Relaxed surfaces of ThLa2O5 (R-3m)

Miller indices refer to the conventional cell with roughly a = 4.0 Å, c = 28.1 Å. A slab's termination, or an adsorbate's site, needn't be the most stable one. Unless it was free, the lattice is the bulk crystal's, which may come from another functional.

A (10-14) slab (8 La, 20 O and 4 Th atoms), relaxed in r2SCAN:
32
Lattice="3.9452 0 0 0 10.4065 0 0 0 27.0257" pbc="T T F"
O 0 2.156 7.941
O 1.973 9.208 8.228
La 1.973 3.245 8.564
Th 0 10.385 8.933
O 0 5.337 9.107
La 1.973 7.096 9.291
O 1.973 1.158 9.64
O 0 8.222 10.001
O 1.973 3.649 10.868
O 0 0.256 11.298
La 0 4.829 11.544
O 1.973 6.729 11.801
Th 1.973 1.473 12
La 0 8.525 12.323
O 0 2.68 12.654
O 1.973 9.609 13.1
O 0 5.284 13.925
O 1.973 1.807 14.371
La 1.973 6.369 14.703
Th 0 3.014 15.026
O 0 8.164 15.224
La 1.973 10.065 15.482
O 1.973 4.231 15.727
O 0 0.838 16.158
O 1.973 6.672 17.024
O 0 3.329 17.386
La 0 7.797 17.735
O 1.973 9.557 17.919
Th 1.973 4.508 18.093
La 0 1.242 18.461
O 0 5.686 18.798
O 1.973 2.331 19.085

A (0001) slab (4 La, 10 O and 2 Th atoms), relaxed in r2SCAN with the first 7 atoms held:
16
Lattice="3.9452 0 0 -1.9726 3.4167 0 0 0 32.6594" pbc="T T F"
O 0 0 13.283
La 0 2.278 14.79
O 1.973 1.139 15.483
O 0 2.278 17.176
Th 1.973 1.139 17.962
O 0 0 18.747
O 1.973 1.139 20.44
O 0 0 7.864
Th 0 2.278 8.634
O 1.973 1.139 9.431
O 0 2.278 11.063
La 1.973 1.139 11.777
La 0 0 21.135
O 0 2.278 22.623
La 1.973 1.139 24.137
O 0 0 24.736

A (10-11) slab (16 La, 40 O and 8 Th atoms), relaxed in r2SCAN:
64
Lattice="7.8905 0 0 -1.9726 9.4254 0 0 0 29.2065" pbc="T T F"
O 1.967 4.919 8.375
O 0.026 8.544 8.485
O 3.923 8.539 8.521
La 3.781 6.231 8.912
La 0.162 6.25 8.873
O -0.057 2.276 9.225
O 4.017 2.373 9.279
Th 5.923 9.384 9.515
Th 3.946 0.054 9.566
O 5.925 6.833 9.733
O 1.961 7.15 9.951
La 1.952 3.23 10.087
La 5.956 3.148 10.253
O 1.964 0.859 10.575
O 5.932 0.867 10.629
O 0.035 5.024 11.135
O 3.899 5.079 11.165
O 5.921 8.855 11.803
O 1.972 8.949 11.916
La 5.919 6.502 12.125
La 1.971 6.54 12.24
O 1.97 2.884 12.567
O 5.923 2.912 12.57
Th 1.97 0.413 12.891
Th 5.921 0.379 12.927
O -0.025 7.386 13.239
O 3.97 7.378 13.244
La 0.028 3.684 13.641
La 3.919 3.693 13.626
O -0.004 1.309 13.918
O 3.951 1.344 13.933
O 1.965 5.336 14.588
O 5.926 5.328 14.619
O 3.94 9.32 15.273
O 0.004 9.355 15.289
La -0.028 6.98 15.565
La 3.971 6.971 15.58
O 0.025 3.277 15.967
O 3.92 3.286 15.962
Th 0.003 0.825 16.315
Th 3.942 0.859 16.279
O 1.968 7.751 16.636
O 5.921 7.78 16.64
La 5.919 4.124 16.967
La 1.972 4.162 17.082
O 5.918 1.715 17.29
O 1.969 1.809 17.404
O 3.992 5.585 18.041
O -0.035 5.64 18.071
O 0.009 0.38 18.631
O 3.931 0.371 18.578
La 1.935 7.516 18.953
La 5.939 7.434 19.12
O 5.929 3.514 19.255
O 1.965 3.831 19.474
Th 5.917 1.184 19.641
Th 1.968 1.28 19.692
O 3.874 8.291 19.928
O 0.057 8.388 19.981
La -0.162 4.414 20.334
La 4.11 4.433 20.295
O -0.026 2.12 20.722
O 3.967 2.125 20.685
O 5.923 5.745 20.832

A (0001) slab (8 La, 20 O and 4 Th atoms), relaxed in r2SCAN:
32
Lattice="3.9452 0 0 0 6.8333 0 0 0 34.3527" pbc="T T F"
O 0 0.081 8.362
La 1.973 5.883 9.238
La 0 2.144 9.413
O 0 4.437 9.897
O 1.973 1.251 10.123
O 1.973 5.728 11.647
O 0 2.247 11.776
Th 0 4.556 12.423
Th 1.973 1.137 12.565
O 1.973 3.449 13.252
O 0 6.8 13.308
O 1.973 1.148 15
O 0 4.544 14.954
La 1.973 3.446 15.651
La 0 6.801 15.688
O 1.973 5.675 17.132
O 0 2.297 17.221
La 1.973 1.171 18.665
La 0 4.526 18.702
O 1.973 3.428 19.398
O 0 6.824 19.352
O 1.973 1.172 21.045
O 0 4.523 21.1
Th 0 0.002 21.787
Th 1.973 3.416 21.929
O 1.973 5.726 22.577
O 0 2.244 22.706
O 0 6.721 24.229
O 1.973 3.536 24.456
La 1.973 5.828 24.94
La 0 2.089 25.114
O 1.973 1.058 25.991
